Relaxed structures: Fm-3m Na2S(111) on F-43m CdS(110)

5 cells of Na2S(111) on 4 of CdS(110), with [1-21] along [1-10]; the film is strained by +4.5% and +2.4% in the plane and −2.0% along its normal. The learned potential PET-MAD placed the film on the substrate, for up to three pairs of terminations. DFT then relaxed up to 6 Å on each side of the interface, with the rest of the substrate held and the rest of the film rigid, and the same atoms of each slab alone.

The interface (44 Cd, 50 Na and 69 S atoms), relaxed in r2SCAN+rVV10:
163
Lattice="-8.2902 0 0 -4.1451 -11.7241 0 0 0 53.76" pbc="T T F"
S -10.355 -10.134 7.324
S -6.21 -10.134 7.324
S -6.21 -4.272 7.324
S -2.065 -4.272 7.324
Cd -8.283 -11.281 7.972
Cd -4.138 -11.281 7.972
Cd -8.283 -5.42 7.972
Cd -4.138 -5.42 7.972
Cd -10.358 -8.759 9.421
Cd -6.213 -8.759 9.421
Cd -6.213 -2.897 9.421
Cd -2.067 -2.897 9.421
S -8.285 -7.306 9.59
S -4.14 -7.306 9.59
S -8.285 -1.444 9.59
S -4.14 -1.444 9.59
S -10.359 -10.213 11.561
S -6.214 -10.213 11.561
S -6.214 -4.351 11.561
S -2.069 -4.351 11.561
Cd -8.287 -11.676 11.655
Cd -4.142 -11.676 11.655
Cd -8.287 -5.814 11.655
Cd -4.142 -5.814 11.655
Cd -10.363 -8.793 13.665
Cd -6.218 -8.793 13.665
S -8.29 -7.327 13.665
S -4.145 -7.327 13.665
Cd -6.218 -2.931 13.665
Cd -2.073 -2.931 13.665
S -8.29 -1.466 13.665
S -4.145 -1.466 13.665
S -10.363 -10.258 15.738
S -6.218 -10.258 15.738
Cd -8.29 -5.862 15.738
Cd -4.145 -5.862 15.738
S -6.218 -4.396 15.738
S -2.072 -4.396 15.738
Cd -4.145 0 15.738
Cd 0 0 15.738
Cd -10.363 -8.793 17.811
Cd -6.218 -8.793 17.811
S -8.29 -7.327 17.811
S -4.145 -7.327 17.811
Cd -6.218 -2.931 17.811
Cd -2.073 -2.931 17.811
S -8.29 -1.466 17.811
S -4.145 -1.466 17.811
S -10.363 -10.258 19.883
S -6.218 -10.258 19.883
Cd -8.29 -5.862 19.883
Cd -4.145 -5.862 19.883
S -6.218 -4.396 19.883
S -2.072 -4.396 19.883
Cd -4.145 0 19.883
Cd 0 0 19.883
Cd -10.363 -8.793 21.956
Cd -6.218 -8.793 21.956
S -8.29 -7.327 21.956
S -4.145 -7.327 21.956
Cd -6.218 -2.931 21.956
Cd -2.073 -2.931 21.956
S -8.29 -1.466 21.956
S -4.145 -1.466 21.956
Cd -4.14 -5.816 23.949
S -6.275 -4.483 23.945
S -10.336 -10.256 24.02
S -6.22 -10.266 23.972
S -2.051 -4.408 24.009
Cd -12.426 -11.706 24.06
Cd -8.335 -5.973 24.128
Cd -4.127 -0.017 24.051
S -4.181 -7.446 25.909
Cd -6.147 -2.883 25.859
Cd -2.091 -2.762 25.943
Cd -10.348 -8.86 26.111
Cd -6.313 -8.83 26.073
S -8.215 -1.458 26.144
S -4.181 -1.374 26.149
S -8.321 -7.279 26.348
Cd -4.082 -5.662 27.547
S -6.215 -10.638 27.778
S -6.069 -4.253 28.027
S -2.114 -4.257 28.018
S -10.694 -9.936 28.345
Cd -8.217 -5.502 28.285
Cd -8.175 -0.197 28.356
Na -4.18 -2.359 28.694
Cd -8.37 -10.472 28.842
Na -5.361 -9.612 30.108
Na -9.881 -7.723 30.066
Na -1.309 -3.02 30.327
Na -5.46 -5.119 30.536
S -8.269 -5.464 30.913
S -8.392 -0.583 30.868
S -4.118 -7.442 31.086
S -8.139 -9.794 31.236
S -3.942 -2.9 31.273
Na -10.897 -10.091 31.743
Na -6.561 -2.445 31.802
Na -2.83 -0.491 31.894
Na -6.803 -7.557 31.98
Na -2.662 -5.282 31.962
Na -4.038 -7.591 33.815
Na -8.187 -5.185 33.77
Na -8.289 -0.516 33.79
Na -8.222 -9.885 33.936
Na -4.024 -2.882 33.932
S -10.986 -9.946 34.645
S -6.844 -2.841 34.626
S -6.824 -7.531 34.727
S -2.643 -5.229 34.728
S -2.676 -0.503 34.718
Na -5.439 -9.899 35.589
Na -9.584 -7.554 35.589
Na -5.439 -5.21 35.589
Na -1.294 -2.865 35.589
Na -5.439 -0.52 35.589
Na -10.971 -9.9 37.474
Na -6.826 -7.556 37.474
Na -2.681 -5.211 37.474
Na -6.826 -2.866 37.474
Na -2.681 -0.521 37.474
S -5.443 -9.899 38.364
S -9.588 -7.554 38.364
S -5.443 -5.209 38.364
S -1.298 -2.864 38.364
S -5.443 -0.519 38.364
Na -8.203 -9.899 39.254
Na -4.058 -7.554 39.254
Na -8.203 -5.21 39.254
Na -4.058 -2.865 39.254
Na -8.203 -0.52 39.254
Na -5.444 -9.9 41.14
Na -9.589 -7.556 41.14
Na -5.444 -5.211 41.14
Na -1.299 -2.866 41.14
Na -5.444 -0.521 41.14
S -8.207 -9.899 42.029
S -4.061 -7.554 42.029
S -8.207 -5.209 42.029
S -4.061 -2.864 42.029
S -8.207 -0.519 42.029
Na -10.97 -9.901 42.916
Na -6.825 -7.556 42.916
Na -2.68 -5.211 42.916
Na -6.825 -2.866 42.916
Na -2.68 -0.522 42.916
Na -8.21 -9.899 44.781
Na -4.064 -7.554 44.781
Na -8.21 -5.209 44.781
Na -4.064 -2.864 44.781
Na -8.21 -0.519 44.781
S -10.976 -9.899 45.708
S -6.831 -7.554 45.708
S -2.686 -5.209 45.708
S -6.831 -2.864 45.708
S -2.686 -0.519 45.708
Na -5.452 -9.899 46.476
Na -9.597 -7.554 46.476
Na -5.452 -5.209 46.476
Na -1.307 -2.864 46.476
Na -5.452 -0.519 46.476

The strained slab of Fm-3m Na2S(111) alone (50 Na and 25 S atoms), relaxed in r2SCAN+rVV10:
75
Lattice="-8.2902 0 0 -4.1451 -11.7241 0 0 0 30.24" pbc="T T F"
Na -5.431 -9.907 7.014
Na -9.576 -7.562 7.014
Na -5.431 -5.217 7.014
Na -1.286 -2.873 7.014
Na -5.431 -0.528 7.014
S -8.192 -9.907 7.785
S -4.047 -7.562 7.785
S -8.192 -5.217 7.785
S -4.047 -2.873 7.785
S -8.192 -0.528 7.785
Na -10.96 -9.908 8.711
Na -6.815 -7.563 8.711
Na -2.67 -5.218 8.711
Na -6.815 -2.873 8.711
Na -2.67 -0.528 8.711
Na -8.209 -9.908 10.574
Na -4.064 -7.563 10.574
Na -8.209 -5.218 10.574
Na -4.064 -2.873 10.574
Na -8.209 -0.528 10.574
S -10.967 -9.906 11.466
S -6.822 -7.562 11.466
S -2.677 -5.217 11.466
S -6.822 -2.872 11.466
S -2.677 -0.527 11.466
Na -5.44 -9.906 12.339
Na -9.585 -7.561 12.339
Na -5.44 -5.217 12.339
Na -1.295 -2.872 12.339
Na -5.44 -0.527 12.339
Na -10.972 -9.907 14.224
Na -6.827 -7.563 14.224
Na -2.681 -5.218 14.224
Na -6.826 -2.873 14.224
Na -2.681 -0.528 14.224
S -5.444 -9.906 15.114
S -9.589 -7.561 15.114
S -5.444 -5.216 15.114
S -1.299 -2.871 15.114
S -5.444 -0.526 15.114
Na -8.204 -9.906 16.004
Na -4.058 -7.561 16.004
Na -8.204 -5.217 16.004
Na -4.058 -2.872 16.004
Na -8.204 -0.527 16.004
Na -5.445 -9.907 17.889
Na -9.59 -7.563 17.889
Na -5.445 -5.218 17.889
Na -1.3 -2.873 17.889
Na -5.445 -0.528 17.889
S -8.207 -9.906 18.779
S -4.062 -7.561 18.779
S -8.207 -5.216 18.779
S -4.062 -2.871 18.779
S -8.207 -0.526 18.779
Na -10.971 -9.908 19.666
Na -6.826 -7.563 19.666
Na -2.68 -5.218 19.666
Na -6.825 -2.873 19.666
Na -2.681 -0.529 19.666
Na -8.21 -9.905 21.531
Na -4.065 -7.561 21.531
Na -8.21 -5.216 21.531
Na -4.065 -2.871 21.531
Na -8.21 -0.526 21.531
S -10.977 -9.906 22.458
S -6.832 -7.561 22.458
S -2.687 -5.216 22.458
S -6.832 -2.871 22.458
S -2.687 -0.526 22.458
Na -5.453 -9.905 23.226
Na -9.598 -7.561 23.226
Na -5.453 -5.216 23.226
Na -1.308 -2.871 23.226
Na -5.453 -0.526 23.226
